Relaxed structures: Fm-3m Ir(110) on Pm-3m Ni3Ge(100)

6 cells of Ir(110) on 5 of Ni3Ge(100), with [1-10] along [012]; the film is strained by +2.8% and −3.1% in the plane and −0.1% along its normal. The learned potential PET-MAD placed the film on the substrate, for up to three pairs of terminations. DFT then relaxed up to 6 Å on each side of the interface, with the rest of the substrate held and the rest of the film rigid, and the same atoms of each slab alone.

The interface (Ge20Ir54Ni60), relaxed in r2SCAN+rVV10:
134
Lattice="3.5231 7.0462 0 -7.0462 3.5231 0 0 0 38.4" pbc="T T F"
Ge 0 0.001 6.821
Ni -1.762 1.761 6.811
Ge -3.523 3.524 6.821
Ge 0 3.524 6.821
Ni -5.285 5.284 6.811
Ni -1.762 5.284 6.811
Ni 1.761 5.284 6.811
Ge -3.523 7.047 6.821
Ge 0 7.047 6.821
Ni -1.762 8.807 6.811
Ni -3.524 1.762 8.528
Ni -0.001 1.763 8.528
Ni -5.285 3.525 8.53
Ni -1.762 3.525 8.53
Ni 1.761 3.525 8.53
Ni -3.524 5.286 8.528
Ni -0.001 5.286 8.528
Ni -1.762 7.048 8.53
Ni 1.761 7.048 8.53
Ni -3.524 8.809 8.528
Ge 0 0 10.307
Ni -1.764 1.762 10.287
Ge -3.523 3.523 10.307
Ge 0 3.523 10.307
Ni -5.287 5.285 10.287
Ni -1.764 5.285 10.287
Ni 1.76 5.285 10.287
Ge -3.523 7.046 10.307
Ge 0 7.046 10.307
Ni -1.764 8.808 10.287
Ni -3.523 1.762 12.043
Ni 0 1.762 12.043
Ni -5.285 3.523 12.043
Ni -1.762 3.523 12.043
Ni 1.762 3.523 12.043
Ni -3.523 5.285 12.043
Ni 0 5.285 12.043
Ni -1.762 7.046 12.043
Ni 1.762 7.046 12.043
Ni -3.523 8.808 12.043
Ge 0 0 13.805
Ni -1.762 1.762 13.805
Ge -3.523 3.523 13.805
Ge 0 3.523 13.805
Ni -5.285 5.285 13.805
Ni -1.762 5.285 13.805
Ni 1.762 5.285 13.805
Ge -3.523 7.046 13.805
Ge 0 7.046 13.805
Ni -1.762 8.808 13.805
Ni -5.284 3.505 15.542
Ni -1.772 3.523 15.515
Ni -0.013 1.773 15.576
Ni 1.752 3.529 15.573
Ni -3.511 5.274 15.557
Ni -0.004 5.305 15.578
Ni -1.758 7.029 15.613
Ni 1.759 7.067 15.59
Ni -3.529 8.802 15.562
Ni -0.018 8.789 15.578
Ni -5.261 5.231 17.23
Ni -1.805 1.897 17.309
Ge -7.033 3.516 17.291
Ge 0.012 3.639 17.319
Ge -3.512 7.03 17.276
Ge -3.573 3.44 17.357
Ni -1.773 5.118 17.362
Ni 1.788 5.328 17.357
Ge 0.006 7.031 17.363
Ni -1.815 8.826 17.369
Ni 0.075 1.923 18.819
Ni -1.869 6.873 18.943
Ni -5.187 7.029 18.948
Ni -3.685 5.088 18.975
Ni 1.896 7.227 18.983
Ni -0.061 8.737 19.108
Ni 0.091 5.417 19.247
Ni -5.575 3.492 19.282
Ni -3.534 8.712 19.281
Ni -1.684 3.529 19.608
Ir -0.476 1.366 21.002
Ir -3.866 3.277 20.981
Ir 0.689 3.716 20.985
Ir -2.657 5.591 21.01
Ir 1.901 6.026 21.004
Ir -1.606 8.023 20.978
Ir -1.586 3.484 22.287
Ir -5.112 5.257 22.269
Ir -0.395 5.847 22.27
Ir -3.943 7.586 22.26
Ir 0.75 8.179 22.26
Ir -2.769 9.964 22.262
Ir -0.415 1.441 23.641
Ir -3.939 3.196 23.628
Ir 0.763 3.785 23.636
Ir -2.763 5.544 23.638
Ir 1.934 6.141 23.64
Ir -1.59 7.89 23.625
Ir -1.591 3.491 24.988
Ir -5.113 5.25 24.982
Ir -0.417 5.841 24.981
Ir -3.938 7.601 24.977
Ir 0.757 8.189 24.98
Ir -2.765 9.946 24.976
Ir -0.416 1.436 26.353
Ir -3.939 3.197 26.353
Ir 0.759 3.784 26.353
Ir -2.764 5.546 26.353
Ir 1.933 6.133 26.353
Ir -1.59 7.895 26.353
Ir -1.589 3.49 27.671
Ir -5.112 5.252 27.671
Ir -0.415 5.839 27.671
Ir -3.938 7.6 27.671
Ir 0.759 8.188 27.671
Ir -2.764 9.949 27.671
Ir -0.413 1.435 29.043
Ir -3.937 3.196 29.043
Ir 0.761 3.783 29.043
Ir -2.762 5.545 29.043
Ir 1.935 6.132 29.043
Ir -1.588 7.894 29.043
Ir -1.586 3.489 30.444
Ir -5.109 5.251 30.444
Ir -0.411 5.838 30.444
Ir -3.934 7.6 30.444
Ir 0.763 8.187 30.444
Ir -2.76 9.948 30.444
Ir -0.408 1.433 31.63
Ir -3.932 3.195 31.63
Ir 0.766 3.782 31.63
Ir -2.757 5.544 31.63
Ir 1.94 6.131 31.63
Ir -1.583 7.892 31.63

The strained slab of Fm-3m Ir(110) alone (Ir54), relaxed in r2SCAN+rVV10:
54
Lattice="3.5231 7.0462 0 -7.0462 3.5231 0 0 0 24" pbc="T T F"
Ir -0.446 1.428 6.719
Ir -3.969 3.189 6.719
Ir 0.728 3.776 6.719
Ir -2.795 5.538 6.719
Ir 1.903 6.125 6.719
Ir -1.62 7.886 6.719
Ir -1.62 3.483 7.908
Ir -5.144 5.244 7.907
Ir -0.446 5.832 7.907
Ir -3.969 7.593 7.907
Ir 0.728 8.18 7.908
Ir -2.795 9.942 7.907
Ir -0.446 1.427 9.315
Ir -3.969 3.189 9.315
Ir 0.728 3.776 9.315
Ir -2.795 5.538 9.315
Ir 1.903 6.125 9.315
Ir -1.621 7.887 9.315
Ir -1.62 3.483 10.649
Ir -5.143 5.244 10.649
Ir -0.446 5.832 10.649
Ir -3.969 7.593 10.649
Ir 0.728 8.18 10.649
Ir -2.795 9.942 10.649
Ir -0.446 1.428 12.007
Ir -3.969 3.189 12.007
Ir 0.728 3.777 12.007
Ir -2.795 5.538 12.007
Ir 1.903 6.125 12.007
Ir -1.621 7.887 12.007
Ir -1.62 3.482 13.325
Ir -5.143 5.244 13.325
Ir -0.446 5.831 13.325
Ir -3.969 7.593 13.325
Ir 0.729 8.18 13.325
Ir -2.794 9.941 13.325
Ir -0.444 1.427 14.697
Ir -3.967 3.188 14.697
Ir 0.73 3.776 14.697
Ir -2.793 5.537 14.697
Ir 1.905 6.124 14.697
Ir -1.618 7.886 14.697
Ir -1.616 3.482 16.098
Ir -5.139 5.243 16.098
Ir -0.442 5.83 16.098
Ir -3.965 7.592 16.098
Ir 0.732 8.179 16.098
Ir -2.791 9.941 16.098
Ir -0.439 1.426 17.284
Ir -3.962 3.187 17.284
Ir 0.735 3.774 17.284
Ir -2.788 5.536 17.284
Ir 1.91 6.123 17.284
Ir -1.613 7.885 17.284

The interface (Ge20Ir54Ni60), relaxed in r2SCAN+rVV10:
134
Lattice="3.5231 7.0462 0 -7.0462 3.5231 0 0 0 38.4" pbc="T T F"
Ni -3.523 1.761 6.774
Ni 0 1.761 6.774
Ni -5.286 3.524 6.774
Ni -1.763 3.524 6.774
Ni 1.76 3.524 6.774
Ni -3.523 5.284 6.774
Ni 0 5.284 6.774
Ni -1.763 7.047 6.774
Ni 1.76 7.047 6.774
Ni -3.523 8.807 6.774
Ni -1.761 1.763 8.441
Ge -3.525 3.523 8.431
Ge -0.002 3.523 8.431
Ni -5.284 5.286 8.441
Ni -1.761 5.286 8.441
Ni 1.762 5.286 8.441
Ge -3.525 7.046 8.431
Ge -0.002 7.046 8.431
Ge 3.522 7.046 8.431
Ni -1.761 8.809 8.441
Ni -3.524 1.761 10.193
Ni -0.001 1.761 10.193
Ni -5.287 3.523 10.194
Ni -1.764 3.523 10.194
Ni 1.759 3.523 10.194
Ni -3.524 5.284 10.193
Ni -0.001 5.284 10.193
Ni -1.764 7.046 10.194
Ni 1.759 7.046 10.194
Ni -3.524 8.807 10.193
Ge 0 0 11.945
Ni -1.762 1.762 11.945
Ge -3.523 3.523 11.945
Ge 0 3.523 11.945
Ni -5.285 5.285 11.945
Ni -1.762 5.285 11.945
Ni 1.762 5.285 11.945
Ge -3.523 7.046 11.945
Ge 0 7.046 11.945
Ni -1.762 8.808 11.945
Ni -3.523 1.762 13.707
Ni 0 1.762 13.707
Ni -5.285 3.523 13.707
Ni -1.762 3.523 13.707
Ni 1.762 3.523 13.707
Ni -3.523 5.285 13.707
Ni 0 5.285 13.707
Ni -1.762 7.046 13.707
Ni 1.762 7.046 13.707
Ni -3.523 8.808 13.707
Ge 0 3.515 15.448
Ni -1.736 1.75 15.488
Ge -3.522 3.53 15.46
Ni -5.296 5.241 15.456
Ni -1.782 5.293 15.458
Ni 1.778 5.3 15.47
Ge 3.51 7.036 15.482
Ge -3.509 7.051 15.454
Ge 0.006 7.056 15.462
Ni -1.766 8.843 15.472
Ni -5.31 6.962 17.137
Ni -3.519 1.764 17.197
Ni -1.78 3.569 17.213
Ni 0.013 5.292 17.171
Ni -1.721 7.082 17.208
Ni -3.515 8.773 17.242
Ni -0.027 1.703 17.304
Ni -5.27 3.576 17.271
Ni -3.515 5.367 17.27
Ni 1.731 7.01 17.326
Ge -0.107 3.456 18.82
Ge -3.476 3.671 18.879
Ni 1.771 4.968 18.893
Ni -1.572 5.422 18.978
Ni -1.705 8.888 18.951
Ge -3.53 10.456 18.958
Ni -1.947 1.816 19.055
Ge -3.409 7.055 19.109
Ni -5.232 5.373 19.251
Ge 0.237 6.939 19.256
Ir -0.43 1.098 20.994
Ir -3.963 2.72 21.018
Ir 0.756 3.477 21.024
Ir -2.94 5.163 20.991
Ir -1.637 7.434 20.953
Ir 1.866 5.847 21.087
Ir -1.632 3.127 22.304
Ir -5.184 4.872 22.31
Ir -0.473 5.455 22.303
Ir -3.996 7.238 22.332
Ir 0.72 7.822 22.344
Ir -2.805 9.567 22.292
Ir -2.814 5.173 23.649
Ir -0.474 1.06 23.665
Ir -3.985 2.831 23.663
Ir 0.713 3.402 23.675
Ir 1.882 5.754 23.696
Ir -1.643 7.525 23.656
Ir -1.643 3.119 25.014
Ir -5.165 4.878 25.009
Ir -0.474 5.467 25.004
Ir -3.984 7.224 25.017
Ir 0.703 7.816 25.021
Ir -2.814 9.577 25.006
Ir -0.469 1.063 26.385
Ir -3.992 2.825 26.385
Ir 0.706 3.412 26.385
Ir -2.817 5.173 26.385
Ir 1.88 5.761 26.385
Ir -1.643 7.522 26.385
Ir -1.642 3.118 27.704
Ir -5.165 4.879 27.704
Ir -0.468 5.466 27.704
Ir -3.991 7.228 27.704
Ir 0.706 7.815 27.704
Ir -2.817 9.577 27.704
Ir -0.466 1.062 29.075
Ir -3.989 2.824 29.075
Ir 0.708 3.411 29.075
Ir -2.815 5.172 29.075
Ir 1.882 5.76 29.075
Ir -1.641 7.521 29.075
Ir -1.639 3.117 30.477
Ir -5.162 4.878 30.477
Ir -0.464 5.466 30.477
Ir -3.987 7.227 30.477
Ir 0.71 7.814 30.477
Ir -2.813 9.576 30.477
Ir -0.461 1.061 31.662
Ir -3.985 2.822 31.662
Ir 0.713 3.41 31.662
Ir -2.81 5.171 31.662
Ir 1.887 5.758 31.662
Ir -1.636 7.52 31.662
